Relaxed surfaces of Sr2Ge3O8 (C2/m)

Miller indices refer to the conventional cell with roughly a = 11.9 Å, b = 6.1 Å, c = 5.0 Å, beta = 110.0°. A slab's termination, or an adsorbate's site, needn't be the most stable one. Unless it was free, the lattice is the bulk crystal's, which may come from another functional.

A (31-1) slab (12 Ge, 32 O and 8 Sr atoms), relaxed in r2SCAN with the first 22 atoms held:
52
Lattice="6.9564 0 0 0.4403 7.7574 0 0 0 26.9286" pbc="T T F"
Ge 2.949 1.626 11.223
O 1.612 2.9 11.423
O 4.072 3.344 11.588
Sr 6.302 2.306 11.949
Ge 2.564 4.453 11.942
Sr 5.783 6.601 11.936
O 1.057 5.563 12.296
O 3.517 6.006 12.461
Ge 2.179 7.281 12.661
O 3.012 0.878 12.949
O 0.166 0.389 13.14
O 2.399 4.064 13.789
O 6.509 3.575 13.98
Ge 0.826 4.93 14.268
O 6.444 6.204 14.467
O 1.948 6.648 14.633
Ge 0 0 14.986
Sr 3.219 2.148 14.98
Sr 4.178 5.61 14.993
O 5.449 1.11 15.34
O 0.952 1.553 15.506
Ge 6.571 2.827 15.705
O 7.229 5.412 7.72
O 4.349 4.817 7.989
O 4.526 7.472 8.133
Ge 5.746 5.993 8.445
Sr 2.149 6.811 8.73
Sr 0.999 3.452 8.867
Ge 4.903 0.962 9.144
O 5.717 2.556 9.189
O 6.719 7.531 9.208
O 3.24 2.22 9.282
Ge 4.282 3.898 9.573
O 2.727 4.85 10.079
O 5.666 5.058 10.075
O 1.761 0.236 10.897
O 4.533 0.783 10.885
O 4.988 3.67 16.044
O 0.804 4.217 16.031
O 7.234 7.361 16.85
O 4.295 7.153 16.854
Ge 5.238 0.555 17.356
O 6.28 2.234 17.647
O 3.804 1.898 17.739
O 3.242 4.679 17.721
Ge 4.618 3.491 17.785
Sr 1.566 1.001 18.062
Sr 0.856 5.4 18.198
Ge 4.215 6.217 18.483
O 5.434 4.739 18.796
O 5.611 7.394 18.939
O 2.732 6.798 19.209

A (22-1) slab (15 Ge, 40 O and 10 Sr atoms), relaxed in r2SCAN with the first 21 atoms held:
65
Lattice="6.5984 0 0 -0.8879 10.092 0 0 0 26.6284" pbc="T T F"
O 6.213 1.793 11.365
Sr 4.933 3.918 11.527
O 0.968 4.188 11.503
O 2.501 7.168 11.516
Sr 3.169 0.125 12.634
O 4.713 6.967 12.646
O -0.352 9.947 12.658
O 1.889 2.251 12.797
O 3.218 4.773 12.974
Ge 2.969 6.594 13.246
Ge 1.504 4.043 13.314
Ge 0.038 1.492 13.383
O -0.211 3.314 13.655
O 1.118 5.836 13.832
O 4.893 1.12 13.983
Sr -0.162 7.961 13.994
O 2.471 8.231 13.97
O 0.506 0.918 15.113
O 2.039 3.899 15.125
Sr 4.672 4.169 15.101
O 3.392 6.294 15.264
O 3.498 1.989 7.58
Sr 5.998 2.226 7.577
O 5.464 6.776 7.668
O 0.946 8.411 7.913
O 4.982 9.91 8.02
Ge -0.715 8.447 8.236
O 2.663 5.079 8.279
Ge 3.052 3.306 8.621
O 4.85 4.085 8.58
Ge 4.277 5.863 8.642
Sr 2.557 9.858 8.724
O 1.169 3.026 9.015
O 3.449 7.494 9.171
Sr 1.033 6.23 9.709
O -0.616 8.353 10.182
O 4.991 5.964 10.312
O 1.598 0.661 10.361
O 3.217 2.762 10.373
Ge 1.432 2.541 10.79
Ge 4.191 7.545 10.878
Ge -0.87 10.066 10.935
O 3.996 9.469 11.033
O 4.721 8.709 15.596
Ge 2.989 8.113 15.694
Ge 5.414 0.541 15.751
Ge 1.575 5.545 15.838
O 4.614 2.123 16.316
O -0.21 5.325 16.256
O 1.409 7.426 16.268
O 2.736 9.826 16.447
Sr 1.974 1.857 16.92
O 6.156 0.592 17.458
O 1.839 5.061 17.614
Sr -0.438 8.321 17.904
Ge 5.329 2.224 17.987
O 4.755 4.001 18.048
Ge -0.045 4.78 18.008
O 0.344 3.008 18.349
Ge 2.835 9.732 18.392
O 3.736 8.269 18.609
O 1.173 9.768 18.715
O 4.141 1.31 18.96
O -0.491 6.098 19.049
Sr 3.608 5.861 19.051

A (021) slab (15 Ge, 40 O and 10 Sr atoms), relaxed in r2SCAN with the first 23 atoms held:
65
Lattice="6.9564 0 0 0.1445 9.3838 0 0 0 27.8547" pbc="T T F"
Sr 4.178 1.294 11.835
O 2.874 5.735 12.213
O 1.201 8.042 12.41
O 6.444 0.92 12.535
O 4.385 3.563 12.605
O 5.721 5.662 12.733
O 3.661 8.305 12.803
O 1.948 1.182 12.928
O 0.275 3.489 13.125
Sr 5.927 7.93 13.503
Ge 0.44 1.781 13.927
Ge 5.658 4.154 13.857
Ge 2.323 8.792 13.997
Sr 2.054 5.016 14.352
O 0.606 0.073 14.73
O 5.889 2.38 14.926
O 4.32 4.641 15.052
O 2.261 7.284 15.121
O 3.452 0 15.25
O 1.393 2.643 15.32
O 6.78 4.904 15.445
O 5.107 7.211 15.642
Sr 3.659 2.268 16.019
O 0.202 0.219 7.804
O 3.927 7.735 7.874
O 4.336 4.987 7.962
Sr 2.642 0.416 8.258
O 6.5 3.05 8.331
Ge 3.367 6.318 8.691
Sr 6.424 7.351 8.672
Ge 6.481 1.306 8.985
Ge 4.961 3.677 9.066
O 1.697 6.191 9.146
O 4.674 1.738 9.271
O 0.915 1.722 10.182
O 3.527 3.913 10.226
O 5.849 4.72 10.277
O 6.439 9.143 10.294
O 4.149 6.718 10.385
O 2.427 8.905 10.486
Sr 1.155 4.13 10.703
Ge 0.742 0.296 11.349
Ge 4.469 5.006 11.468
Ge 2.79 7.431 11.498
Ge 5.191 5.516 16.357
Ge 3.513 7.94 16.386
Ge 0.139 3.267 16.505
Sr 6.827 8.817 17.151
O 5.555 4.042 17.369
O 3.833 6.229 17.47
O 1.543 3.804 17.561
O 2.133 8.226 17.577
O 4.454 9.034 17.629
O 6.922 1.841 17.673
O 3.163 1.824 18.584
O 6.284 6.756 18.709
Ge 3.02 9.269 18.788
Ge 1.356 2.257 18.869
Sr 1.558 5.595 19.183
Ge 4.614 6.628 19.163
O 1.337 0.513 19.523
Sr 5.195 3.146 19.597
O 3.645 7.959 19.892
O 4.055 5.211 19.981
O 0.679 3.343 20.051

A (110) slab (6 Ge, 16 O and 4 Sr atoms), relaxed in r2SCAN with the first 12 atoms held:
26
Lattice="4.9695 0 0 -1.9964 6.2891 0 0 0 24.8436" pbc="T T F"
O 1.374 5.377 10.285
O 4.026 1.5 10.464
Ge 2.485 0.748 11.181
Sr -0.048 3.583 11.254
O -1.053 6.026 11.415
O 1.951 2.409 11.887
O 3.018 0.427 12.956
O -0.943 3.099 13.429
Sr 3.022 5.542 13.59
Ge 2.485 2.088 13.663
O 0.943 1.337 14.379
O 1.599 3.748 14.558
O 1.001 3.676 7.866
O 3.89 0.189 8.067
Sr 3.141 2.583 8.177
Ge 0.725 5.219 8.565
O -1.035 4.926 8.962
O 1.574 1.13 9.467
Ge 0.078 0.114 9.76
Ge -0.078 2.722 15.084
O 3.396 1.706 15.377
O -0.961 4.199 15.881
Ge 2.248 3.907 16.279
Sr 1.828 0.253 16.666
O 1.08 2.648 16.777
O 1.972 5.45 16.978
